Relaxed structures: R-3c Ni3C(01-12) on I41/a SrWO4(101)

3 cells of Ni3C(01-12) on 2 of SrWO4(101), with [2-201] along [11-1]; the film is strained by +4.9% and −1.7% in the plane and −1.0% along its normal. The learned potential PET-MAD placed the film on the substrate, for up to three pairs of terminations. DFT then relaxed up to 6 Å on each side of the interface, with the rest of the substrate held and the rest of the film rigid, and the same atoms of each slab alone.

The interface (24 C, 72 Ni, 64 O, 16 Sr and 16 W atoms), relaxed in r2SCAN+rVV10:
192
Lattice="-2.7031 6.5091 0 -8.1093 -6.5091 0 0 0 46.08" pbc="T T F"
O -6.47 -0.521 7.024
O -1.064 -0.521 7.024
Sr -8.046 1.385 7.312
Sr -2.64 1.385 7.312
O -4.751 -2.787 7.43
O -2.048 3.723 7.43
O -7.398 -3.788 7.948
O -4.695 2.721 7.948
W -5.406 -1.329 8.19
W -2.703 5.18 8.19
O -9.43 -0.219 8.508
O -4.024 -0.219 8.508
O -6.671 1.232 9.301
O -1.265 1.232 9.301
W -8.098 -4.045 9.546
W -5.394 2.464 9.546
O -6.233 -1.708 9.745
O -3.53 4.801 9.745
O -8.893 -2.622 10.278
O -3.487 -2.622 10.278
O -6.792 -4.62 10.625
O -4.089 1.89 10.625
Sr -8.111 -0.263 10.748
Sr -2.704 -0.263 10.748
Sr -5.406 -2.919 11.979
Sr -2.703 3.59 11.979
O -6.679 1.473 12.091
O -1.272 1.473 12.091
O -10.035 -0.531 12.461
O -4.629 -0.531 12.461
O -7.332 -1.426 12.87
O -1.926 -1.426 12.87
W -8.109 -5.613 13.208
W -5.406 0.896 13.208
O -6.837 -4.391 13.505
O -4.134 2.118 13.505
O -9.382 -3.019 14.141
O -3.975 -3.019 14.141
W -8.109 -1.797 14.438
W -2.703 -1.797 14.438
O -6.183 0.526 14.776
O -0.777 0.526 14.776
O -8.886 -0.369 15.184
O -3.48 -0.369 15.184
O -6.837 -2.373 15.555
O -4.134 4.136 15.555
Sr -8.109 2.019 15.667
Sr -2.703 2.019 15.667
Sr -5.406 -0.674 16.897
Sr -2.703 5.835 16.897
O -9.382 -2.791 17.009
O -3.975 -2.791 17.009
O -7.332 -4.795 17.379
O -4.629 1.714 17.379
O -7.332 0.819 17.788
O -1.926 0.819 17.788
W -8.109 -3.368 18.126
W -5.406 3.142 18.126
O -6.837 -2.146 18.423
O -4.134 4.364 18.423
O -9.382 -0.774 19.059
O -3.975 -0.774 19.059
W -8.109 0.448 19.356
W -2.703 0.448 19.356
O -8.886 -3.738 19.694
O -6.183 2.771 19.694
O -6.183 -4.633 20.102
O -3.48 1.876 20.102
O -6.827 -0.13 20.456
O -1.481 -0.142 20.5
Sr -5.366 -2.254 20.646
Sr -2.738 4.257 20.578
Sr -8.147 -4.904 21.796
O -9.499 -0.571 21.779
Sr -5.29 1.614 21.859
O -7.323 -2.497 22.235
O -4.026 -0.603 22.297
O -4.565 3.965 22.435
O -1.962 3.063 22.731
O -4.484 -3.432 22.866
W -8.164 -1.052 22.867
O -6.897 0.209 23.136
W -2.607 -1.144 23.263
O -1.367 0.121 23.37
O -6.614 -5.224 23.78
O -3.885 1.542 24.228
W -5.251 -4.183 24.302
W -2.608 2.777 24.379
O -8.767 -1.429 24.469
O -3.191 -1.433 24.938
Sr -5.502 -0.526 25.03
O -3.294 4.259 25.158
O -6.052 -2.904 25.258
O -1.208 2.193 25.338
Sr -10.652 0.115 25.424
O -6.75 1.583 25.41
Ni -2.993 -1.292 26.967
Ni -9.072 -3.592 27.122
Ni -6.483 -3.586 27.071
Ni -3.291 4.463 27.146
Ni -7.235 1.096 27.19
Ni -4.652 0.495 27.373
Ni -5.08 -1.772 28.276
Ni -7.656 -1.53 28.252
Ni -9.597 0.383 28.294
Ni -1.378 0.52 28.275
Ni -3.24 2.383 28.3
Ni -5.769 2.841 28.269
C -2.847 5.629 28.51
C -6.456 -2.923 28.73
C -3.278 -1.822 28.663
C -7.804 0.306 28.698
C -1.467 2.39 28.743
C -4.682 1.412 28.872
Ni -9.825 -2.24 29.224
Ni -7.834 -4.04 29.325
Ni -8.022 2.164 29.317
Ni -3.502 -0.062 29.427
Ni -6.088 0.328 29.425
Ni -4.263 4.668 29.355
Ni -3.826 -2.493 30.393
Ni -6.382 -2.115 30.421
Ni -8.356 -0.35 30.398
Ni -0.078 -0.045 30.36
Ni -1.99 1.777 30.431
Ni -4.562 2.276 30.477
Ni -6.705 -4.625 31.505
Ni -8.653 -2.789 31.475
Ni -2.335 -0.631 31.519
Ni -4.903 -0.285 31.542
Ni -6.862 1.571 31.507
Ni -3.066 4.062 31.504
C -3.276 5.889 32.043
C -6.899 -2.797 32.057
C -3.75 -1.711 32.065
C -8.255 0.464 32.055
C -5.103 1.547 32.077
C -1.941 2.635 32.067
Ni -5.146 -2.791 32.649
Ni -7.116 -0.967 32.611
Ni -9.651 -0.622 32.649
Ni -0.809 1.202 32.611
Ni -3.344 1.548 32.649
Ni -5.314 3.372 32.611
Ni -7.407 -3.452 33.724
Ni -3.637 -0.86 33.718
Ni -5.605 0.887 33.724
Ni -8.142 1.31 33.718
Ni -1.835 3.48 33.718
Ni -3.803 5.227 33.724
Ni -7.731 -5.863 34.78
Ni -5.929 -1.523 34.78
Ni -8.465 -1.172 34.816
Ni -2.158 0.997 34.816
Ni -4.127 2.816 34.78
Ni -6.663 3.167 34.816
C -7.333 -2.612 35.368
C -4.17 -1.51 35.364
C -1.026 -0.442 35.368
C -8.675 0.66 35.364
C -5.531 1.728 35.368
C -2.368 2.83 35.364
Ni -6.185 -4.03 35.933
Ni -4.383 0.309 35.933
Ni -2.581 4.649 35.933
Ni -8.728 -3.699 35.967
Ni -2.421 -1.529 35.967
Ni -6.926 0.641 35.967
Ni -4.713 -2.138 37
Ni -7.265 -1.791 37.008
Ni -9.218 0.032 37
Ni -0.958 0.379 37.008
Ni -2.91 2.202 37
Ni -5.463 2.548 37.008
Ni -7.547 -4.247 38.227
Ni -9.524 -2.451 38.19
Ni -3.217 -0.281 38.19
Ni -5.745 0.093 38.227
Ni -7.722 1.888 38.19
Ni -3.943 4.432 38.227
C -7.784 -2.446 38.733
C -4.613 -1.314 38.738
C -1.476 -0.276 38.733
C -9.118 0.856 38.738
C -5.981 1.893 38.733
C -2.811 3.025 38.738
Ni -3.454 -2.766 39.001
Ni -5.998 -2.449 39.046
Ni -7.959 -0.596 39.001
Ni -10.503 -0.279 39.046
Ni -1.652 1.573 39.001
Ni -4.196 1.891 39.046

The strained slab of R-3c Ni3C(01-12) alone (24 C and 72 Ni atoms), relaxed in r2SCAN+rVV10:
96
Lattice="-2.7031 6.5091 0 -8.1093 -6.5091 0 0 0 25.6" pbc="T T F"
Ni -6.633 -3.923 6.899
Ni -9.043 -3.219 6.911
Ni -2.737 -1.05 6.911
Ni -4.831 0.416 6.899
Ni -7.241 1.121 6.912
Ni -3.03 4.753 6.899
Ni -5.039 -1.869 7.861
Ni -7.585 -1.516 7.89
Ni -9.544 0.302 7.861
Ni -1.278 0.653 7.891
Ni -3.236 2.469 7.861
Ni -5.782 2.825 7.889
C -6.447 -2.955 8.367
C -3.277 -1.87 8.381
C -7.782 0.299 8.38
C -4.645 1.384 8.366
C -1.475 2.468 8.38
C -2.842 5.723 8.366
Ni -9.824 -2.203 9.039
Ni -3.517 -0.033 9.039
Ni -8.022 2.136 9.039
Ni -7.851 -4.024 9.064
Ni -6.05 0.316 9.064
Ni -4.247 4.657 9.065
Ni -3.822 -2.521 10.069
Ni -6.359 -2.127 10.068
Ni -8.327 -0.351 10.069
Ni -0.051 0.042 10.068
Ni -2.02 1.819 10.069
Ni -4.556 2.213 10.068
Ni -6.683 -4.623 11.195
Ni -8.635 -2.777 11.175
Ni -2.328 -0.608 11.175
Ni -4.881 -0.284 11.195
Ni -6.833 1.562 11.175
Ni -3.079 4.056 11.195
C -6.874 -2.786 11.717
C -3.728 -1.704 11.725
C -8.233 0.466 11.725
C -5.072 1.553 11.717
C -1.926 2.635 11.725
C -3.27 5.892 11.717
Ni -5.128 -2.785 12.31
Ni -7.098 -0.961 12.272
Ni -9.633 -0.616 12.31
Ni -0.791 1.208 12.272
Ni -3.326 1.554 12.31
Ni -5.296 3.378 12.272
Ni -7.389 -3.446 13.385
Ni -3.619 -0.854 13.379
Ni -5.587 0.893 13.385
Ni -8.124 1.316 13.379
Ni -1.817 3.486 13.379
Ni -3.785 5.233 13.385
Ni -7.713 -5.857 14.441
Ni -5.911 -1.517 14.441
Ni -4.109 2.822 14.441
Ni -8.447 -1.166 14.477
Ni -2.14 1.003 14.477
Ni -6.645 3.173 14.477
C -7.315 -2.606 15.029
C -4.152 -1.504 15.026
C -1.008 -0.436 15.029
C -8.657 0.666 15.026
C -5.513 1.734 15.029
C -2.35 2.836 15.026
Ni -6.167 -4.024 15.594
Ni -8.71 -3.693 15.628
Ni -2.403 -1.523 15.628
Ni -4.365 0.315 15.594
Ni -6.908 0.647 15.628
Ni -2.563 4.655 15.594
Ni -4.694 -2.132 16.661
Ni -7.247 -1.785 16.669
Ni -9.2 0.038 16.661
Ni -0.94 0.385 16.669
Ni -2.892 2.208 16.661
Ni -5.445 2.554 16.669
Ni -7.529 -4.241 17.888
Ni -9.506 -2.445 17.852
Ni -3.199 -0.275 17.852
Ni -5.727 0.099 17.888
Ni -7.704 1.894 17.852
Ni -3.925 4.438 17.888
C -7.765 -2.44 18.394
C -4.595 -1.308 18.399
C -1.458 -0.27 18.394
C -9.1 0.862 18.399
C -5.963 1.899 18.394
C -2.793 3.031 18.399
Ni -5.979 -2.443 18.707
Ni -7.941 -0.59 18.662
Ni -10.485 -0.273 18.707
Ni -1.634 1.579 18.662
Ni -4.177 1.897 18.707
Ni -6.139 3.749 18.662

The interface (24 C, 72 Ni, 64 O, 16 Sr and 16 W atoms), relaxed in r2SCAN+rVV10:
192
Lattice="-2.7031 6.5091 0 -8.1093 -6.5091 0 0 0 46.08" pbc="T T F"
O -6.47 -0.521 6.851
O -1.064 -0.521 6.851
Sr -8.046 1.385 7.139
Sr -2.64 1.385 7.139
O -4.751 -2.787 7.257
O -2.048 3.723 7.257
O -7.398 -3.788 7.774
O -4.695 2.721 7.774
W -5.406 -1.329 8.016
W -2.703 5.18 8.016
O -9.43 -0.219 8.335
O -4.024 -0.219 8.335
O -6.671 1.232 9.128
O -1.265 1.232 9.128
W -8.098 -4.045 9.373
W -5.394 2.464 9.373
O -6.233 -1.708 9.572
O -3.53 4.801 9.572
O -8.893 -2.622 10.105
O -3.487 -2.622 10.105
O -6.792 -4.62 10.452
O -4.089 1.89 10.452
Sr -8.111 -0.263 10.575
Sr -2.704 -0.263 10.575
Sr -5.406 -2.919 11.805
Sr -2.703 3.59 11.805
O -6.679 1.473 11.917
O -1.272 1.473 11.917
O -10.035 -0.531 12.288
O -4.629 -0.531 12.288
O -7.332 -1.426 12.697
O -1.926 -1.426 12.697
W -8.109 -5.613 13.035
W -5.406 0.896 13.035
O -6.837 -4.391 13.331
O -4.134 2.118 13.331
O -9.382 -3.019 13.968
O -3.975 -3.019 13.968
W -8.109 -1.797 14.264
W -2.703 -1.797 14.264
O -6.183 0.526 14.603
O -0.777 0.526 14.603
O -8.886 -0.369 15.011
O -3.48 -0.369 15.011
O -6.837 -2.373 15.382
O -4.134 4.136 15.382
Sr -8.109 2.019 15.494
Sr -2.703 2.019 15.494
Sr -5.406 -0.674 16.723
Sr -2.703 5.835 16.723
O -9.382 -2.791 16.835
O -3.975 -2.791 16.835
O -7.332 -4.795 17.206
O -4.629 1.714 17.206
O -7.332 0.819 17.614
O -1.926 0.819 17.614
W -8.109 -3.368 17.953
W -5.406 3.142 17.953
O -6.837 -2.146 18.25
O -4.134 4.364 18.25
O -9.382 -0.774 18.886
O -3.975 -0.774 18.886
W -8.109 0.448 19.182
W -2.703 0.448 19.182
O -8.886 -3.738 19.521
O -6.183 2.771 19.521
O -6.183 -4.633 19.929
O -3.48 1.876 19.929
O -6.836 -0.135 20.29
O -1.458 -0.136 20.31
Sr -2.719 4.255 20.401
Sr -5.381 -2.252 20.464
Sr -8.144 -4.925 21.6
O -9.456 -0.56 21.679
Sr -5.354 1.601 21.66
O -4.017 -0.566 21.946
O -7.308 -2.551 22.139
O -4.625 3.976 22.087
O -1.918 3.024 22.543
O -4.558 -3.468 22.726
W -8.146 -1.1 22.774
W -2.653 -1.146 22.957
O -6.875 0.139 23.037
O -1.476 0.187 23.182
O -6.772 -5.042 23.733
O -4.013 1.601 24.011
W -2.695 2.812 24.145
W -5.388 -4.028 24.205
O -8.826 -1.385 24.368
O -3.37 -1.507 24.537
O -3.43 4.337 24.631
Sr -5.431 -0.303 25.018
Sr -8.141 -6.392 25.188
O -6.062 -2.721 25.216
O -7.061 1.538 25.327
O -1.469 2.333 25.38
Ni -6.665 -3.442 27.244
Ni -9.253 -3.215 27.187
Ni -7.413 1.286 27.263
Ni -2.94 -0.987 27.394
C -7.888 -2.078 27.711
Ni -4.844 0.915 27.66
C -9.203 1.213 27.678
Ni -3.067 5.143 27.66
C -4.724 -0.965 27.778
C -1.53 0.09 27.786
C -2.878 3.292 27.809
C -6.055 2.336 27.879
Ni -8.956 -0.609 28.193
Ni -8.218 -5.377 28.294
Ni -4.496 -2.769 28.301
Ni -6.483 -1.013 28.27
Ni -2.645 1.5 28.31
Ni -4.63 3.346 28.332
Ni -6 -4.725 29.405
Ni -7.882 -2.955 29.381
Ni -1.704 -0.735 29.515
Ni -4.164 -0.418 29.509
Ni -6.252 1.431 29.52
Ni -2.228 3.868 29.469
Ni -5.651 -2.314 30.513
Ni -7.635 -0.517 30.5
Ni -10.157 -0.16 30.475
Ni -1.285 1.671 30.54
Ni -3.855 2.019 30.509
Ni -5.806 3.843 30.552
C -7.401 -2.328 31.078
C -4.249 -1.243 31.127
C -1.084 -0.142 31.119
C -8.755 0.92 31.068
C -5.603 2.02 31.125
C -2.438 3.087 31.112
Ni -7.179 -4.148 31.643
Ni -3.569 4.528 31.648
Ni -9.133 -2.343 31.7
Ni -2.844 -0.158 31.725
Ni -5.4 0.19 31.669
Ni -7.369 2.001 31.704
Ni -4.326 -2.085 32.747
Ni -8.831 0.085 32.747
Ni -2.523 2.255 32.747
Ni -6.863 -1.662 32.752
Ni -0.556 0.507 32.752
Ni -5.061 2.677 32.752
Ni -8.37 -3.591 33.823
Ni -2.063 -1.421 33.823
Ni -6.568 0.748 33.823
Ni -5.837 -3.941 33.858
Ni -4.035 0.399 33.858
Ni -2.232 4.738 33.858
C -6.972 -2.51 34.41
C -3.821 -1.427 34.41
C -0.665 -0.34 34.41
C -8.326 0.742 34.41
C -5.17 1.829 34.41
C -2.019 2.912 34.41
Ni -8.121 -1.088 34.932
Ni -1.814 1.081 34.932
Ni -6.319 3.251 34.932
Ni -7.378 -5.753 34.97
Ni -5.576 -1.414 34.97
Ni -3.774 2.926 34.97
Ni -7.059 -3.336 36.06
Ni -3.29 -0.778 36.057
Ni -5.257 1.003 36.06
Ni -7.795 1.391 36.057
Ni -1.488 3.561 36.057
Ni -3.455 5.342 36.06
Ni -8.565 -5.184 37.103
Ni -4.795 -2.687 37.072
Ni -6.763 -0.845 37.103
Ni -9.3 -0.517 37.072
Ni -2.993 1.653 37.072
Ni -4.961 3.494 37.103
C -6.529 -2.679 37.757
C -3.39 -1.607 37.758
C -7.895 0.563 37.758
C -4.727 1.66 37.757
C -1.588 2.732 37.758
C -2.925 6 37.757
Ni -6.34 -4.508 38.22
Ni -4.538 -0.168 38.22
Ni -2.736 4.171 38.22
Ni -8.297 -2.663 38.266
Ni -1.99 -0.493 38.266
Ni -6.495 1.676 38.266
Ni -7.77 -6.201 39.228
Ni -3.554 -2.561 39.242
Ni -5.968 -1.861 39.228
Ni -8.059 -0.392 39.242
Ni -1.752 1.778 39.242
Ni -4.166 2.478 39.228

The strained slab of R-3c Ni3C(01-12) alone (24 C and 72 Ni atoms), relaxed in r2SCAN+rVV10:
96
Lattice="-2.7031 6.5091 0 -8.1093 -6.5091 0 0 0 25.6" pbc="T T F"
Ni -9.29 -3.264 6.914
Ni -2.982 -1.094 6.914
Ni -7.488 1.076 6.914
Ni -6.728 -3.581 6.958
Ni -4.926 0.759 6.957
Ni -3.124 5.099 6.958
C -7.907 -2.14 7.21
C -4.769 -1.092 7.209
C -1.6 0.03 7.21
C -9.274 1.078 7.209
C -6.105 2.199 7.21
C -2.967 3.248 7.209
Ni -8.315 -5.436 7.717
Ni -4.537 -2.899 7.704
Ni -6.513 -1.097 7.717
Ni -9.042 -0.729 7.704
Ni -2.735 1.44 7.704
Ni -4.71 3.243 7.717
Ni -6.035 -4.792 8.939
Ni -4.233 -0.452 8.939
Ni -2.431 3.887 8.939
Ni -7.98 -2.959 8.951
Ni -1.673 -0.79 8.951
Ni -6.178 1.38 8.951
Ni -5.677 -2.351 9.966
Ni -7.634 -0.518 9.982
Ni -10.182 -0.181 9.966
Ni -1.327 1.651 9.982
Ni -3.875 1.988 9.966
Ni -5.832 3.821 9.982
C -7.424 -2.331 10.575
C -4.276 -1.27 10.571
C -1.117 -0.162 10.575
C -8.781 0.899 10.571
C -5.622 2.008 10.575
C -2.474 3.069 10.571
Ni -7.207 -4.164 11.141
Ni -5.405 0.176 11.141
Ni -3.603 4.515 11.141
Ni -9.179 -2.354 11.168
Ni -2.872 -0.184 11.168
Ni -7.377 1.986 11.168
Ni -4.354 -2.102 12.214
Ni -6.891 -1.68 12.22
Ni -8.859 0.068 12.214
Ni -0.584 0.49 12.22
Ni -2.552 2.238 12.214
Ni -5.089 2.66 12.22
Ni -5.865 -3.958 13.325
Ni -8.398 -3.608 13.29
Ni -2.091 -1.439 13.29
Ni -4.063 0.381 13.325
Ni -6.596 0.731 13.29
Ni -2.26 4.721 13.325
C -7 -2.527 13.877
C -3.849 -1.444 13.877
C -0.693 -0.357 13.877
C -8.354 0.725 13.877
C -5.198 1.812 13.877
C -2.047 2.895 13.877
Ni -7.407 -5.771 14.437
Ni -5.604 -1.431 14.437
Ni -8.149 -1.105 14.399
Ni -1.842 1.064 14.399
Ni -3.802 2.908 14.437
Ni -6.347 3.234 14.399
Ni -7.087 -3.354 15.527
Ni -3.318 -0.795 15.524
Ni -5.285 0.986 15.527
Ni -7.824 1.374 15.524
Ni -1.516 3.544 15.524
Ni -3.483 5.325 15.527
Ni -4.823 -2.704 16.539
Ni -9.328 -0.534 16.539
Ni -3.021 1.636 16.539
Ni -8.593 -5.202 16.57
Ni -6.791 -0.862 16.57
Ni -4.989 3.477 16.57
C -6.557 -2.696 17.224
C -3.418 -1.624 17.225
C -7.923 0.546 17.225
C -4.755 1.643 17.224
C -1.616 2.715 17.225
C -2.953 5.983 17.224
Ni -6.368 -4.525 17.687
Ni -8.325 -2.68 17.733
Ni -2.018 -0.511 17.733
Ni -4.566 -0.185 17.687
Ni -6.523 1.659 17.733
Ni -2.764 4.154 17.687
Ni -7.798 -6.218 18.695
Ni -3.582 -2.579 18.709
Ni -5.996 -1.879 18.695
Ni -8.088 -0.409 18.709
Ni -1.78 1.761 18.709
Ni -4.194 2.461 18.695
